Relaxed structures from a DFT study of these cases:
- HfI4 adsorbed on a full inhibitor layer of acetylacetone (enol) (bound by Hacac → C5H7O2* + ½ H2; 2.7 per nm²) on bare W(110)
- the reaction [C5H7O2]* + HfI4 → I* + [C5H7O2]HfI3* at a full inhibitor layer of acetylacetone (enol) (bound by Hacac → C5H7O2* + ½ H2; 2.7 per nm²) on bare W(110)
- the reaction HfI4 → HfI3* + I* at a full inhibitor layer of acetylacetone (enol) (bound by Hacac → C5H7O2* + ½ H2; 2.7 per nm²) on bare W(110)
- HfI4 adsorbed on a full inhibitor layer of acetylacetone (enol) (bound by Hacac → C5H7O2* + ½ H2; 2.7 per nm²), less one molecule per cell, on bare W(110)
- the reaction HfI4 → HfI3* + I* at a full inhibitor layer of acetylacetone (enol) (bound by Hacac → C5H7O2* + ½ H2; 2.7 per nm²), less one molecule per cell, on bare W(110)

They can include metastable forms and reference structures, such as a clean host or a free molecule. Learned potentials proposed many of the starting structures, and made any amorphous part.

A slab (C15H21HfI4O6W84), relaxed in r2SCAN+rVV10 with the first 42 atoms held:
131
Lattice="12.9382 0 0 -5.9863 11.47 0 0 0 27.5" pbc="T T F"
W 3.862 0.273 6
W 11.586 0.819 6
W 6.373 1.365 6
W 1.159 1.912 6
W 8.883 2.458 6
W 3.669 3.004 6
W -1.545 3.55 6
W 6.179 4.096 6
W 0.965 4.643 6
W 8.69 5.189 6
W 3.476 5.735 6
W -1.738 6.281 6
W 5.986 6.827 6
W 0.772 7.374 6
W 8.497 7.92 6
W 3.283 8.466 6
W -1.931 9.012 6
W 5.793 9.558 6
W 0.579 10.104 6
W -4.635 10.651 6
W 3.09 11.197 6
W 0 0 8.235
W 7.724 0.546 8.235
W 2.51 1.092 8.235
W 10.235 1.639 8.235
W 5.021 2.185 8.235
W -0.193 2.731 8.235
W 7.531 3.277 8.235
W 2.317 3.823 8.235
W 10.042 4.37 8.235
W 4.828 4.916 8.235
W -0.386 5.462 8.235
W 7.338 6.008 8.235
W 2.124 6.554 8.235
W -3.09 7.101 8.235
W 4.635 7.647 8.235
W -0.579 8.193 8.235
W 7.145 8.739 8.235
W 1.931 9.285 8.235
W -3.283 9.832 8.235
W 4.441 10.378 8.235
W -0.772 10.924 8.235
W 8.67 5.204 10.436
W 5.992 6.815 10.443
W 3.276 8.458 10.447
W -1.914 8.98 10.447
W 5.777 9.575 10.444
W 3.838 0.276 10.457
W 11.578 0.819 10.455
W 6.374 1.35 10.503
W 1.153 1.903 10.519
W 8.863 2.467 10.462
W 3.661 3.004 10.467
W -1.543 3.54 10.481
W 6.162 4.078 10.477
W 0.969 4.643 10.486
W 3.471 5.721 10.477
W -1.753 6.254 10.468
W 0.778 7.353 10.496
W 8.503 7.928 10.495
W 0.599 10.106 10.471
W -4.645 10.627 10.527
W 3.097 11.2 10.469
W -0.088 2.762 12.641
W 7.538 3.318 12.603
W 4.816 4.977 12.635
W 7.288 5.991 12.608
W 4.594 7.632 12.595
W -0.578 8.106 12.599
W 4.431 10.372 12.582
W -0.812 10.865 12.616
W 7.832 0.567 12.719
W 2.566 1.067 12.654
W 10.213 1.641 12.708
W 4.993 2.128 12.743
W 9.973 4.387 12.667
W -0.397 5.462 12.718
W 2.04 6.516 12.694
W -3.136 7.08 12.675
W 7.051 8.723 12.655
W 1.908 9.244 12.704
W -3.149 9.768 12.694
W 2.324 3.751 12.756
W 6.924 11.405 12.816
O -0.857 1.697 14.221
O 7.23 1.956 14.151
O 1.173 10.713 14.177
O -3.468 11.138 14.227
O -3.581 8.436 14.296
C 7.979 8.511 14.64
C 5.261 0.639 14.687
C 5.915 1.951 14.749
C 10.144 3.099 14.671
C 7.427 9.861 14.717
C -0.167 10.773 14.661
C -4.822 11.163 14.675
C 10.794 1.796 14.786
C -2.338 4.516 14.779
O -0.939 4.743 14.753
I 3.734 8.904 14.949
H 4.313 0.642 15.219
H 9.171 3.014 15.152
I 3.709 4.72 15.19
H 7.667 6.493 15.327
H 6.538 9.893 15.342
Hf 0.884 4.971 15.386
H -0.283 8.762 15.366
H 1.522 1.495 15.737
C 7.55 7.521 15.684
C -0.53 9.774 15.7
H -2.744 6.353 15.824
C 1.129 0.499 15.93
C 10.035 5.279 15.948
H 6.497 7.668 15.926
H -1.604 9.818 15.886
H 4.96 11.424 15.854
C 10.539 0.954 15.991
H 6.375 3.62 16.031
H 8.968 5.087 16.045
H 9.463 0.858 16.148
C 6.034 2.584 16.106
H 0.128 0.603 16.333
H 5.09 2.557 16.648
H 8.147 7.635 16.598
H 0.006 9.952 16.639
H 1.759 0.016 16.689
H 6.772 2.019 16.689
H 10.987 1.407 16.884
H -2.404 4.958 16.87
I 1.161 7.078 17.139
I 0.479 3.361 17.62
